Relaxed surfaces of Sr2Pd2Pt2P3 (I-4m2)

Miller indices refer to the conventional cell with roughly a = 4.2 Å, c = 19.4 Å. A slab's termination, or an adsorbate's site, needn't be the most stable one. Unless it was free, the lattice is the bulk crystal's, which may come from another functional.

A (114) slab (12 P, 8 Pd, 8 Pt and 8 Sr atoms), relaxed in r2SCAN:
36
Lattice="5.9508 0 0 2.9754 11.3084 0 0 0 24.4103" pbc="T T F"
Pt 6.222 5.158 7.864
P 2.977 10.723 8.103
Sr 2.987 0.546 8.255
Sr 3.104 6.033 8.286
P 1.331 3.238 8.387
Pd 7.422 9.012 8.564
Pd 4.485 9.054 8.599
Pt 5.89 1.511 9.004
P 5.95 7.105 8.97
Pt 2.924 3.403 10.084
P 5.948 9.398 10.495
P 4.452 1.728 10.849
Sr 5.929 4.476 10.872
Pd 7.441 7.402 10.943
Pd 4.455 7.407 10.968
Sr 2.947 10.287 11.121
P 2.968 5.434 11.416
Pt 2.911 0.102 11.668
Pt 5.886 1.812 12.742
P 2.968 7.788 12.994
Sr 2.947 2.936 13.289
Pd 4.455 5.815 13.442
Pd 7.441 5.821 13.467
Sr 5.929 8.747 13.538
P 1.476 0.186 13.561
P 5.948 3.824 13.916
Pt 2.924 9.819 14.326
Pt 2.915 0.403 15.406
P 5.95 6.118 15.44
Pd 1.471 4.211 15.846
Pd 4.485 4.169 15.812
P 7.282 9.985 16.024
Sr 3.104 7.189 16.124
Sr 5.962 1.368 16.156
P 2.977 2.5 16.307
Pt 6.222 8.064 16.547

A (114) slab with H added as an adsorbate (1 H, 24 P, 16 Pd, 16 Pt and 16 Sr atoms), relaxed in r2SCAN with the first 36 atoms held:
73
Lattice="2.9754 11.3084 0 -11.9015 0 0 0 0 24.4103" pbc="T T F"
Pt -5.679 5.158 6.614
Pt 0.271 5.158 6.614
P -8.924 10.723 6.853
P -2.974 10.723 6.853
Sr -8.915 0.546 7.005
Sr -2.964 0.546 7.005
Sr -8.797 6.033 7.036
Sr -2.847 6.033 7.036
P -10.57 3.238 7.137
P -4.619 3.238 7.137
Pd -4.479 9.012 7.314
Pd 1.471 9.012 7.314
Pd -7.416 9.054 7.349
Pd -1.465 9.054 7.349
P -5.952 7.105 7.72
P -0.001 7.105 7.72
Pt -6.012 1.511 7.754
Pt -0.061 1.511 7.754
Pt -8.977 3.403 8.834
Pt -3.026 3.403 8.834
P -5.954 9.398 9.245
P -0.003 9.398 9.245
P -7.45 1.728 9.599
P -1.499 1.728 9.599
Sr -5.972 4.476 9.622
Sr -0.022 4.476 9.622
Pd -7.446 7.407 9.718
Pd -4.461 7.402 9.693
Pd -1.496 7.407 9.718
Pd 1.49 7.402 9.693
Sr -8.954 10.287 9.871
Sr -3.003 10.287 9.871
P -8.934 5.434 10.166
P -2.983 5.434 10.166
Pt -8.991 0.102 10.418
Pt -3.04 0.102 10.418
Pt -6.002 1.827 11.494
Pt -0.069 1.815 11.493
P -8.935 7.793 11.74
P -2.98 7.789 11.741
Sr -8.96 2.938 12.035
Sr -2.983 2.932 12.098
Pd -7.451 5.818 12.181
Pd -4.467 5.829 12.19
Pd -1.497 5.805 12.194
Pd 1.491 5.822 12.208
P -10.422 0.188 12.3
P -4.483 0.186 12.313
Sr -5.975 8.746 12.285
Sr -0.021 8.749 12.284
P -5.961 3.843 12.652
P 0.01 3.839 12.659
Pt -8.957 9.817 13.08
Pt -3.038 9.818 13.071
Pt -8.996 0.392 14.152
Pt -3.035 0.384 14.157
P -5.957 6.115 14.174
P -0.003 6.112 14.184
Pd -7.428 4.169 14.547
Pd -10.44 4.214 14.608
Pd -1.47 4.206 14.629
Pd -4.468 4.259 14.574
P -4.627 9.972 14.774
P 1.339 9.993 14.763
Sr -5.978 1.374 14.861
Sr 0.014 1.375 14.864
Sr -8.798 7.186 14.867
Sr -2.844 7.195 14.876
P -8.936 2.496 15.048
P -3.014 2.499 15.184
Pt -5.68 8.05 15.3
Pt 0.276 8.069 15.278
H -3.191 2.243 16.578

A (114) slab with H added as an adsorbate (1 H, 24 P, 16 Pd, 16 Pt and 16 Sr atoms), relaxed in r2SCAN with the first 36 atoms held:
73
Lattice="2.9754 11.3084 0 -11.9015 0 0 0 0 24.4103" pbc="T T F"
Pt -5.679 5.158 6.614
Pt 0.271 5.158 6.614
P -8.924 10.723 6.853
P -2.974 10.723 6.853
Sr -8.915 0.546 7.005
Sr -2.964 0.546 7.005
Sr -8.797 6.033 7.036
Sr -2.847 6.033 7.036
P -10.57 3.238 7.137
P -4.619 3.238 7.137
Pd -4.479 9.012 7.314
Pd 1.471 9.012 7.314
Pd -7.416 9.054 7.349
Pd -1.465 9.054 7.349
P -5.952 7.105 7.72
P -0.001 7.105 7.72
Pt -6.012 1.511 7.754
Pt -0.061 1.511 7.754
Pt -8.977 3.403 8.834
Pt -3.026 3.403 8.834
P -5.954 9.398 9.245
P -0.003 9.398 9.245
P -7.45 1.728 9.599
P -1.499 1.728 9.599
Sr -5.972 4.476 9.622
Sr -0.022 4.476 9.622
Pd -7.446 7.407 9.718
Pd -4.461 7.402 9.693
Pd -1.496 7.407 9.718
Pd 1.49 7.402 9.693
Sr -8.954 10.287 9.871
Sr -3.003 10.287 9.871
P -8.934 5.434 10.166
P -2.983 5.434 10.166
Pt -8.991 0.102 10.418
Pt -3.04 0.102 10.418
Pt -6.015 1.831 11.495
Pt -0.062 1.809 11.494
P -8.952 7.789 11.76
P -2.996 7.788 11.759
Sr -8.957 2.935 12.04
Sr -3.004 2.944 12.037
Pd -7.466 5.825 12.202
Pd -4.458 5.827 12.212
Pd -1.497 5.817 12.191
Pd 1.479 5.824 12.225
P -10.427 0.179 12.307
P -4.474 0.205 12.301
Sr -5.986 8.741 12.293
Sr -0.024 8.742 12.285
P -5.953 3.841 12.668
P -0.007 3.82 12.67
Pt -2.986 9.821 13.025
Pt -8.981 9.82 13.088
Pt -8.99 0.375 14.146
Pt -3.046 0.406 14.154
P -0.021 6.117 14.192
P -5.934 6.162 14.188
Pd -7.42 4.165 14.542
Pd -10.424 4.208 14.596
Pd -4.494 4.217 14.609
Pd -1.467 4.161 14.567
P -4.624 9.878 14.718
P 1.312 9.978 14.771
Sr -5.968 1.328 14.907
Sr 0.012 1.362 14.917
Sr -2.92 7.207 14.893
Sr -8.815 7.175 14.958
P -8.923 2.476 15.053
P -3 2.505 15.05
Pt 0.228 8.069 15.289
Pt -5.854 8.087 15.448
H -6.819 7.406 16.6

A (114) slab with H added as an adsorbate (1 H, 24 P, 16 Pd, 16 Pt and 16 Sr atoms), relaxed in r2SCAN with the first 36 atoms held:
73
Lattice="2.9754 11.3084 0 -11.9015 0 0 0 0 24.4103" pbc="T T F"
Pt -5.679 5.158 6.614
Pt 0.271 5.158 6.614
P -8.924 10.723 6.853
P -2.974 10.723 6.853
Sr -8.915 0.546 7.005
Sr -2.964 0.546 7.005
Sr -8.797 6.033 7.036
Sr -2.847 6.033 7.036
P -10.57 3.238 7.137
P -4.619 3.238 7.137
Pd -4.479 9.012 7.314
Pd 1.471 9.012 7.314
Pd -7.416 9.054 7.349
Pd -1.465 9.054 7.349
P -5.952 7.105 7.72
P -0.001 7.105 7.72
Pt -6.012 1.511 7.754
Pt -0.061 1.511 7.754
Pt -8.977 3.403 8.834
Pt -3.026 3.403 8.834
P -5.954 9.398 9.245
P -0.003 9.398 9.245
P -7.45 1.728 9.599
P -1.499 1.728 9.599
Sr -5.972 4.476 9.622
Sr -0.022 4.476 9.622
Pd -7.446 7.407 9.718
Pd -4.461 7.402 9.693
Pd -1.496 7.407 9.718
Pd 1.49 7.402 9.693
Sr -8.954 10.287 9.871
Sr -3.003 10.287 9.871
P -8.934 5.434 10.166
P -2.983 5.434 10.166
Pt -8.991 0.102 10.418
Pt -3.04 0.102 10.418
Pt -6.025 1.815 11.503
Pt -0.06 1.817 11.492
P -8.945 7.791 11.749
P -2.994 7.774 11.747
Sr -8.957 2.942 12.033
Sr -3.005 2.93 12.039
Pd -7.453 5.822 12.201
Pd -4.444 5.81 12.215
Pd -1.497 5.809 12.194
Pd 1.498 5.82 12.223
P -10.423 0.19 12.31
P -4.483 0.19 12.323
Sr -5.996 8.733 12.259
Sr -0.012 8.743 12.29
P -5.953 3.837 12.667
P 0.001 3.829 12.665
Pt -8.971 9.829 13.083
Pt -3.003 9.799 13.079
Pt -8.973 0.402 14.156
Pt -3.036 0.407 14.166
P 0.007 6.117 14.188
P -5.922 6.205 14.182
Pd -10.43 4.214 14.597
Pd -7.428 4.215 14.551
Pd -4.486 4.237 14.589
Pd -1.464 4.168 14.563
P -4.667 9.943 14.675
P 1.331 9.988 14.776
Sr -5.946 1.381 14.897
Sr 0.008 1.378 14.904
Sr -8.771 7.228 14.904
Sr -2.829 7.153 14.895
P -8.914 2.517 15.053
P -2.995 2.513 15.056
Pt 0.283 8.06 15.3
Pt -5.599 8.065 15.52
H -5.493 8.653 17.01

A (114) slab with S added as an adsorbate (24 P, 16 Pd, 16 Pt, 1 S and 16 Sr atoms), relaxed in r2SCAN with the first 36 atoms held:
73
Lattice="2.9754 11.3084 0 -11.9015 0 0 0 0 24.4103" pbc="T T F"
Pt -5.679 5.158 6.614
Pt 0.271 5.158 6.614
P -8.924 10.723 6.853
P -2.974 10.723 6.853
Sr -8.915 0.546 7.005
Sr -2.964 0.546 7.005
Sr -8.797 6.033 7.036
Sr -2.847 6.033 7.036
P -10.57 3.238 7.137
P -4.619 3.238 7.137
Pd -4.479 9.012 7.314
Pd 1.471 9.012 7.314
Pd -7.416 9.054 7.349
Pd -1.465 9.054 7.349
P -5.952 7.105 7.72
P -0.001 7.105 7.72
Pt -6.012 1.511 7.754
Pt -0.061 1.511 7.754
Pt -8.977 3.403 8.834
Pt -3.026 3.403 8.834
P -5.954 9.398 9.245
P -0.003 9.398 9.245
P -7.45 1.728 9.599
P -1.499 1.728 9.599
Sr -5.972 4.476 9.622
Sr -0.022 4.476 9.622
Pd -7.446 7.407 9.718
Pd -4.461 7.402 9.693
Pd -1.496 7.407 9.718
Pd 1.49 7.402 9.693
Sr -8.954 10.287 9.871
Sr -3.003 10.287 9.871
P -8.934 5.434 10.166
P -2.983 5.434 10.166
Pt -8.991 0.102 10.418
Pt -3.04 0.102 10.418
Pt -6.029 1.806 11.503
Pt -0.073 1.817 11.493
P -8.941 7.788 11.741
P -2.979 7.782 11.753
Sr -8.962 2.946 12.03
Sr -3.007 2.942 12.039
Pd -7.459 5.819 12.195
Pd -4.449 5.821 12.224
Pd -1.497 5.827 12.203
Pd 1.486 5.826 12.214
P -10.441 0.183 12.297
P -4.478 0.195 12.319
Sr -5.987 8.732 12.284
Sr -0.021 8.754 12.287
P -5.955 3.815 12.665
P -0.003 3.83 12.667
Pt -8.985 9.817 13.075
Pt -3.016 9.829 13.072
Pt -9.001 0.423 14.146
Pt -3.042 0.423 14.162
P 0.014 6.125 14.188
P -5.968 6.156 14.154
Pd -10.42 4.218 14.6
Pd -7.416 4.201 14.558
Pd -4.49 4.234 14.596
Pd -1.465 4.184 14.562
P -4.646 10.005 14.68
P 1.33 10.002 14.773
Sr 0.012 1.384 14.908
Sr -8.785 7.2 14.887
Sr -5.925 1.369 14.974
P -8.904 2.519 15.047
Sr -2.777 7.241 14.963
P -2.982 2.523 15.059
Pt 0.294 8.072 15.299
Pt -5.634 7.979 15.403
S -4.206 9.483 16.689

A (114) slab with S added as an adsorbate (24 P, 16 Pd, 16 Pt, 1 S and 16 Sr atoms), relaxed in r2SCAN with the first 36 atoms held:
73
Lattice="2.9754 11.3084 0 -11.9015 0 0 0 0 24.4103" pbc="T T F"
Pt -5.679 5.158 6.614
Pt 0.271 5.158 6.614
P -8.924 10.723 6.853
P -2.974 10.723 6.853
Sr -8.915 0.546 7.005
Sr -2.964 0.546 7.005
Sr -8.797 6.033 7.036
Sr -2.847 6.033 7.036
P -10.57 3.238 7.137
P -4.619 3.238 7.137
Pd -4.479 9.012 7.314
Pd 1.471 9.012 7.314
Pd -7.416 9.054 7.349
Pd -1.465 9.054 7.349
P -5.952 7.105 7.72
P -0.001 7.105 7.72
Pt -6.012 1.511 7.754
Pt -0.061 1.511 7.754
Pt -8.977 3.403 8.834
Pt -3.026 3.403 8.834
P -5.954 9.398 9.245
P -0.003 9.398 9.245
P -7.45 1.728 9.599
P -1.499 1.728 9.599
Sr -5.972 4.476 9.622
Sr -0.022 4.476 9.622
Pd -7.446 7.407 9.718
Pd -4.461 7.402 9.693
Pd -1.496 7.407 9.718
Pd 1.49 7.402 9.693
Sr -8.954 10.287 9.871
Sr -3.003 10.287 9.871
P -8.934 5.434 10.166
P -2.983 5.434 10.166
Pt -8.991 0.102 10.418
Pt -3.04 0.102 10.418
Pt -6 1.809 11.477
Pt -0.057 1.792 11.488
P -2.982 7.793 11.739
P -8.925 7.79 11.754
Sr -8.954 2.933 12.013
Sr -3.006 2.929 12.034
Pd -7.442 5.831 12.178
Pd -4.462 5.84 12.216
Pd -1.504 5.813 12.187
Pd 1.483 5.84 12.191
P -10.418 0.185 12.342
P -4.47 0.174 12.305
Sr -0.016 8.741 12.288
Sr -5.967 8.76 12.307
P -5.956 3.822 12.656
P 0.002 3.812 12.669
Pt -8.965 9.783 13.081
Pt -3.014 9.8 13.089
Pt -8.998 0.349 14.224
Pt -3.033 0.389 14.16
P -5.936 6.139 14.169
P -0.027 6.121 14.181
Pd -1.535 4.185 14.536
Pd -7.289 4.144 14.574
Pd -10.546 4.164 14.576
Pd -4.419 4.238 14.582
P -4.554 9.968 14.824
P 1.349 9.973 14.768
Sr -5.903 1.352 14.887
Sr -0.029 1.352 14.875
Sr -8.833 7.054 14.935
Sr -2.845 7.183 14.9
P -8.92 2.499 14.96
P -2.978 2.481 15.073
Pt -5.673 8.068 15.303
Pt 0.245 8.075 15.28
S -8.906 4.067 16.463
